Relaxed structures: Pnma P2O5(100) on Pm-3m SrZrO3(110)

2 cells of P2O5(100) on 3 of SrZrO3(110), with [001] along [1-11]; the film is strained by +3.7% and +1.1% in the plane and −2.4% along its normal. The learned potential PET-MAD placed the film on the substrate, for up to three pairs of terminations. DFT then relaxed up to 6 Å on each side of the interface, with the rest of the substrate held and the rest of the film rigid, and the same atoms of each slab alone.

The strained slab of Pnma P2O5(100) alone (80 O and 32 P atoms), relaxed in r2SCAN+rVV10:
112
Lattice="4.1398 5.8546 0 -8.2797 5.8546 0 0 0 32" pbc="T T F"
O 2.594 5.581 6.644
O -1.558 8.518 6.644
P 2.244 5.09 7.948
P -1.895 8.017 7.948
O 0.671 5.048 8.238
O -1.402 6.522 8.235
O -3.47 7.98 8.227
O -5.538 9.449 8.223
O 0.075 2.024 8.262
O -4.062 4.949 8.262
P -0.41 5.726 9.191
O 2.805 5.884 9.211
P -4.549 8.654 9.184
O -1.333 8.81 9.211
P -0.424 1.317 9.417
P -4.565 4.245 9.417
O -1.312 4.459 9.489
O -5.451 7.387 9.486
O -1.42 2.147 10.348
O -5.559 5.077 10.347
O 0.13 6.491 10.293
O -4.007 9.422 10.283
O -3.455 3.588 10.356
O -7.592 6.516 10.356
P -1.906 3.615 10.678
P -6.044 6.545 10.677
O 1.164 3.571 11.062
O -2.974 6.497 11.062
O -1.622 4.017 12.047
O -5.757 6.95 12.045
P 1.442 3.949 12.44
P -2.698 6.876 12.44
O -0.636 1.082 12.784
O -4.775 4.009 12.784
O 0.961 5.413 12.79
O -1.154 6.887 12.771
O -3.179 8.34 12.79
O -5.293 9.815 12.771
O 0.834 3.083 13.603
O -3.306 6.01 13.603
P -0.077 6.196 13.705
P -4.217 9.123 13.705
P -0.074 1.82 13.884
P -4.213 4.747 13.884
O 0.829 7.461 13.975
O -3.311 10.389 13.975
O -1.155 2.501 14.819
O -3.193 3.931 14.793
O -5.295 5.428 14.819
O -0.633 5.45 14.808
O -7.333 6.858 14.793
O -4.772 8.378 14.808
P -2.7 2.472 15.134
P -6.84 5.399 15.134
O 2.498 5.492 15.485
O -1.641 8.419 15.485
O 1.157 7.93 16.502
O -2.983 10.857 16.502
P 2.217 5.1 16.857
P -1.922 8.027 16.857
O 0.156 2.115 17.195
O -3.983 5.043 17.195
O 0.673 5.075 17.168
O -1.432 6.57 17.208
O -3.467 8.003 17.168
O -5.572 9.497 17.208
O 2.84 5.957 18.016
O -1.3 8.884 18.016
P -0.407 5.751 18.11
P -4.547 8.678 18.11
P -0.394 1.367 18.297
P -4.534 4.294 18.297
O -1.306 4.484 18.399
O -5.446 7.411 18.399
O -1.429 2.151 19.216
O -3.454 3.61 19.233
O -5.568 5.079 19.216
O -7.594 6.537 19.233
O 0.161 6.493 19.203
O -3.978 9.42 19.203
P -1.91 3.617 19.563
P -6.05 6.544 19.563
O 1.161 3.568 19.965
O -2.979 6.495 19.965
O -1.627 4.003 20.938
O -5.767 6.93 20.938
P 1.449 3.975 21.333
P -2.691 6.903 21.333
O -1.141 6.931 21.648
O -5.281 9.858 21.648
O -0.592 1.088 21.72
O -4.732 4.016 21.72
O 0.958 5.444 21.653
O -3.182 8.371 21.653
O 0.856 3.127 22.52
O -3.284 6.055 22.52
P -0.032 6.274 22.59
P -4.172 9.202 22.59
P -0.049 1.861 22.815
P -4.189 4.788 22.815
O 0.879 7.563 22.787
O -3.261 10.49 22.787
O -1.127 2.543 23.767
O -3.197 3.995 23.776
O -5.267 5.47 23.767
O -0.528 5.575 23.75
O -7.337 6.922 23.776
O -4.668 8.502 23.75
P -2.701 2.499 24.053
P -6.841 5.426 24.053
O 1.098 7.858 25.36
O -3.042 10.785 25.36
